Relaxed structures: P-3m1 Sm2O2Se(01-11) on R-3m KLaO2(10-14)

4 cells of Sm2O2Se(01-11) on 4 of KLaO2(10-14), with [2-1-10] along [20-2-1]; the film is strained by −4.0% and −4.5% in the plane and +3.6% along its normal. The learned potential PET-MAD placed the film on the substrate, for up to three pairs of terminations. DFT then relaxed up to 6 Å on each side of the interface, with the rest of the substrate held and the rest of the film rigid, and the same atoms of each slab alone.

The interface (28 K, 28 La, 104 O, 24 Se and 48 Sm atoms), relaxed in r2SCAN+rVV10:
232
Lattice="0 7.5034 0 -14.8132 0 0 0 0 50.4" pbc="T T F"
K -14.809 4.115 7.594
K -11.106 4.115 7.594
K -7.402 4.115 7.594
K -3.699 4.115 7.594
O -12.963 6.309 7.689
O -9.26 6.309 7.689
O -5.557 6.309 7.689
O -1.853 6.309 7.689
La -11.111 0.26 7.754
La -7.407 0.26 7.754
La -3.704 0.26 7.754
La -0.001 0.26 7.754
O -12.963 1.926 7.939
O -9.259 1.926 7.939
O -5.556 1.926 7.939
O -1.853 1.926 7.939
O -14.811 0.546 10.089
O -11.108 0.546 10.089
O -7.404 0.546 10.089
O -3.701 0.546 10.089
La -12.965 2.17 10.294
La -9.261 2.17 10.294
La -5.558 2.17 10.294
La -1.855 2.17 10.294
K -12.96 5.883 10.355
K -9.257 5.883 10.355
K -5.553 5.883 10.355
K -1.85 5.883 10.355
O -11.111 3.742 10.535
O -7.408 3.742 10.535
O -3.704 3.742 10.535
O -0.001 3.742 10.535
O -12.961 2.35 12.769
O -9.258 2.35 12.769
O -5.555 2.35 12.769
O -1.852 2.35 12.769
K -11.11 0.192 12.965
K -7.407 0.192 12.965
K -3.703 0.192 12.965
K 0 0.192 12.965
La -11.11 3.944 12.965
La -7.407 3.944 12.965
La -3.703 3.944 12.965
La 0 3.944 12.965
O -12.961 5.538 13.16
O -9.258 5.538 13.16
O -5.555 5.538 13.16
O -1.852 5.538 13.16
O -11.11 4.178 15.405
O -7.407 4.178 15.405
O -3.703 4.178 15.405
O 0 4.178 15.405
K -12.961 2.02 15.6
K -9.258 2.02 15.6
K -5.555 2.02 15.6
K -1.852 2.02 15.6
La -12.961 5.772 15.6
La -9.258 5.772 15.6
La -5.555 5.772 15.6
La -1.852 5.772 15.6
O -11.11 7.366 15.796
O -7.407 7.366 15.796
O -3.703 7.366 15.796
O 0 7.366 15.796
O -12.961 6.005 18.04
O -9.258 6.005 18.04
O -5.555 6.005 18.04
O -1.852 6.005 18.04
La -11.11 0.096 18.235
La -7.407 0.096 18.235
La -3.703 0.096 18.235
La 0 0.096 18.235
K -11.11 3.848 18.235
K -7.407 3.848 18.235
K -3.703 3.848 18.235
K 0 3.848 18.235
O -12.961 1.69 18.431
O -9.258 1.69 18.431
O -5.555 1.69 18.431
O -1.852 1.69 18.431
O -11.136 0.24 20.686
O -7.406 0.272 20.668
O 0.001 0.35 20.681
O -3.673 0.366 20.668
K -5.571 5.642 20.836
K -12.941 5.659 20.798
K -1.871 5.711 20.787
La -9.267 1.826 20.915
La -12.964 1.913 20.914
La -5.538 1.906 20.872
La -1.845 1.969 20.888
K -9.248 5.584 20.87
O -7.462 3.45 21.094
O -3.697 3.536 21.063
O -14.768 3.585 21.077
O -11.097 3.521 21.244
O -5.47 2.135 23.242
O -9.286 1.867 23.3
O -13.01 2.076 23.27
O -1.801 2.357 23.328
O -1.858 5.447 23.383
K -3.72 0.029 23.507
K -0.099 0.17 23.506
La -7.355 3.559 23.512
La -3.706 3.905 23.459
La -0.056 3.94 23.478
O -5.643 5.197 23.481
K -7.341 7.285 23.485
K -11.084 7.191 23.631
La -11.101 3.455 23.662
O -9.24 4.909 24.197
O -12.853 4.969 24.447
O -7.626 2.934 25.942
O -0.469 4.632 25.933
O -0.336 0.935 25.995
O -7.673 6.805 26.012
Sm -8.794 4.891 26.49
Se -3.66 0.98 26.586
Se -3.651 4.731 26.645
Sm -8.738 1.11 26.748
Sm -1.397 2.787 26.746
Se -11.012 2.9 26.737
Sm -13.177 4.797 26.732
Sm -1.387 6.556 26.686
Se -10.997 6.752 26.777
Sm -13.225 1.015 27.121
Sm -5.799 6.654 27.146
Sm -5.78 2.911 27.171
O -14.201 2.906 27.838
O -14.21 6.574 27.813
O -6.815 4.794 27.869
O -6.781 1.056 27.953
O -9.284 1.056 29.019
O -1.907 2.877 28.999
O -9.309 4.791 28.982
O -1.902 6.634 28.959
Sm -2.901 1 29.826
Sm -10.318 2.93 29.804
Sm -2.907 4.761 29.819
Sm -10.316 6.649 29.788
Se -12.511 1.023 29.993
Se -5.089 2.902 30.029
Se -12.496 4.778 29.969
Se -5.093 6.644 30.017
Sm -14.685 2.915 30.117
Sm -7.331 4.794 30.126
Sm -14.69 6.631 30.104
Sm -7.311 1.043 30.192
O -0.918 1.02 30.922
O -0.93 4.784 30.93
O -8.336 6.668 30.947
O -8.336 2.933 30.954
O -3.371 0.987 32.161
O -10.778 2.863 32.161
O -3.371 4.739 32.161
O -10.778 6.615 32.161
Sm -11.761 0.941 32.96
Sm -4.354 2.817 32.96
Sm -11.761 4.692 32.96
Sm -4.354 6.568 32.96
Se -6.578 1.022 33.112
Se -13.985 2.898 33.112
Se -6.578 4.774 33.112
Se -13.985 6.65 33.112
Sm -1.396 1.104 33.262
Sm -8.803 2.98 33.262
Sm -1.396 4.856 33.262
Sm -8.803 6.732 33.262
O -9.786 1.056 34.061
O -2.38 2.932 34.061
O -9.786 4.808 34.061
O -2.38 6.684 34.061
O -12.215 0.987 35.324
O -4.809 2.863 35.324
O -12.215 4.739 35.324
O -4.809 6.615 35.324
Sm -5.792 0.941 36.123
Sm -13.198 2.817 36.123
Sm -5.792 4.692 36.123
Sm -13.198 6.568 36.123
Se -0.609 1.022 36.275
Se -8.015 2.898 36.275
Se -0.609 4.774 36.275
Se -8.015 6.65 36.275
Sm -10.24 1.104 36.425
Sm -2.833 2.98 36.425
Sm -10.24 4.856 36.425
Sm -2.833 6.732 36.425
O -3.817 1.056 37.224
O -11.223 2.932 37.224
O -3.817 4.808 37.224
O -11.223 6.684 37.224
O -6.253 1.001 38.385
O -13.659 2.877 38.385
O -6.253 4.752 38.385
O -13.659 6.628 38.385
Sm -14.647 1.004 39.121
Sm -7.24 2.88 39.121
Sm -14.647 4.756 39.121
Sm -7.24 6.632 39.121
Se -9.473 1.016 39.257
Se -2.067 2.892 39.257
Se -9.473 4.768 39.257
Se -2.067 6.643 39.257
Sm -4.266 1.018 39.475
Sm -11.672 2.893 39.475
Sm -4.266 4.769 39.475
Sm -11.672 6.645 39.475
O -12.657 1.012 40.222
O -5.251 2.888 40.222
O -12.657 4.764 40.222
O -5.251 6.639 40.222
O -0.354 1.017 41.288
O -7.76 2.893 41.288
O -0.354 4.769 41.288
O -7.76 6.645 41.288
Sm -8.715 1.016 42.038
Sm -1.309 2.892 42.038
Sm -8.715 4.768 42.038
Sm -1.309 6.644 42.038
Sm -13.203 1.017 42.426
Sm -5.796 2.893 42.426
Sm -13.203 4.769 42.426
Sm -5.796 6.644 42.426
Se -3.472 1.017 42.558
Se -10.879 2.893 42.558
Se -3.472 4.769 42.558
Se -10.879 6.645 42.558
O -6.789 1.018 43.042
O -14.196 2.894 43.042
O -6.789 4.77 43.042
O -14.196 6.646 43.042

The strained slab of P-3m1 Sm2O2Se(01-11) alone (48 O, 24 Se and 48 Sm atoms), relaxed in r2SCAN+rVV10:
120
Lattice="0 7.5034 0 -14.8132 0 0 0 0 30.24" pbc="T T F"
O -0.205 1.044 6.446
O -7.612 2.92 6.446
O -0.205 4.796 6.446
O -7.612 6.672 6.446
Se -3.541 1.044 6.99
Se -10.948 2.92 6.99
Se -3.541 4.796 6.99
Se -10.948 6.672 6.99
Sm -8.656 1.044 7.115
Sm -1.25 2.92 7.115
Sm -8.656 4.796 7.115
Sm -1.25 6.672 7.115
Sm -13.093 1.044 7.537
Sm -5.686 2.92 7.537
Sm -13.092 4.796 7.537
Sm -5.686 6.672 7.537
O -6.693 1.044 8.346
O -14.1 2.92 8.346
O -6.693 4.796 8.346
O -14.1 6.672 8.346
O -9.213 1.047 9.405
O -1.807 2.923 9.405
O -9.213 4.799 9.405
O -1.807 6.675 9.405
Sm -2.82 1.043 10.215
Sm -10.226 2.919 10.215
Sm -2.82 4.795 10.215
Sm -10.226 6.67 10.215
Se -12.408 1.045 10.441
Se -5.001 2.92 10.441
Se -12.408 4.796 10.441
Se -5.001 6.672 10.441
Sm -7.214 1.054 10.583
Sm -14.621 2.929 10.584
Sm -7.214 4.805 10.584
Sm -14.621 6.681 10.584
O -0.847 1.059 11.366
O -8.253 2.935 11.366
O -0.847 4.811 11.366
O -8.253 6.687 11.366
O -3.282 1.006 12.591
O -10.688 2.881 12.591
O -3.282 4.757 12.591
O -10.688 6.633 12.591
Sm -11.671 0.959 13.39
Sm -4.264 2.835 13.39
Sm -11.671 4.711 13.39
Sm -4.264 6.587 13.39
Se -6.488 1.041 13.542
Se -13.895 2.917 13.542
Se -6.488 4.793 13.542
Se -13.895 6.669 13.542
Sm -1.306 1.123 13.692
Sm -8.713 2.999 13.692
Sm -1.306 4.874 13.692
Sm -8.713 6.75 13.692
O -9.697 1.075 14.491
O -2.29 2.951 14.491
O -9.697 4.827 14.491
O -2.29 6.703 14.491
O -12.126 1.006 15.754
O -4.719 2.881 15.754
O -12.126 4.757 15.754
O -4.719 6.633 15.754
Sm -5.702 0.959 16.553
Sm -13.108 2.835 16.553
Sm -5.702 4.711 16.553
Sm -13.108 6.587 16.553
Se -0.519 1.041 16.705
Se -7.926 2.917 16.705
Se -0.519 4.793 16.705
Se -7.926 6.669 16.705
Sm -10.15 1.123 16.855
Sm -2.744 2.999 16.855
Sm -10.15 4.874 16.855
Sm -2.744 6.75 16.855
O -3.727 1.075 17.654
O -11.134 2.951 17.654
O -3.727 4.827 17.654
O -11.134 6.703 17.654
O -6.163 1.019 18.815
O -13.569 2.895 18.815
O -6.163 4.771 18.815
O -13.569 6.647 18.815
Sm -14.557 1.023 19.551
Sm -7.151 2.899 19.551
Sm -14.557 4.775 19.551
Sm -7.151 6.651 19.551
Se -9.384 1.034 19.687
Se -1.977 2.91 19.687
Se -9.384 4.786 19.687
Se -1.977 6.662 19.687
Sm -4.176 1.036 19.905
Sm -11.583 2.912 19.905
Sm -4.176 4.788 19.905
Sm -11.583 6.664 19.905
O -12.568 1.03 20.653
O -5.161 2.906 20.653
O -12.568 4.782 20.653
O -5.161 6.658 20.653
O -0.264 1.036 21.718
O -7.671 2.911 21.718
O -0.264 4.787 21.718
O -7.671 6.663 21.718
Sm -8.626 1.035 22.468
Sm -1.219 2.91 22.468
Sm -8.626 4.786 22.468
Sm -1.219 6.662 22.468
Sm -13.114 1.035 22.856
Sm -5.707 2.911 22.856
Sm -13.114 4.787 22.856
Sm -5.707 6.663 22.856
Se -3.382 1.036 22.989
Se -10.789 2.912 22.989
Se -3.382 4.788 22.989
Se -10.789 6.663 22.989
O -6.7 1.037 23.472
O -14.106 2.913 23.472
O -6.7 4.789 23.472
O -14.106 6.665 23.472
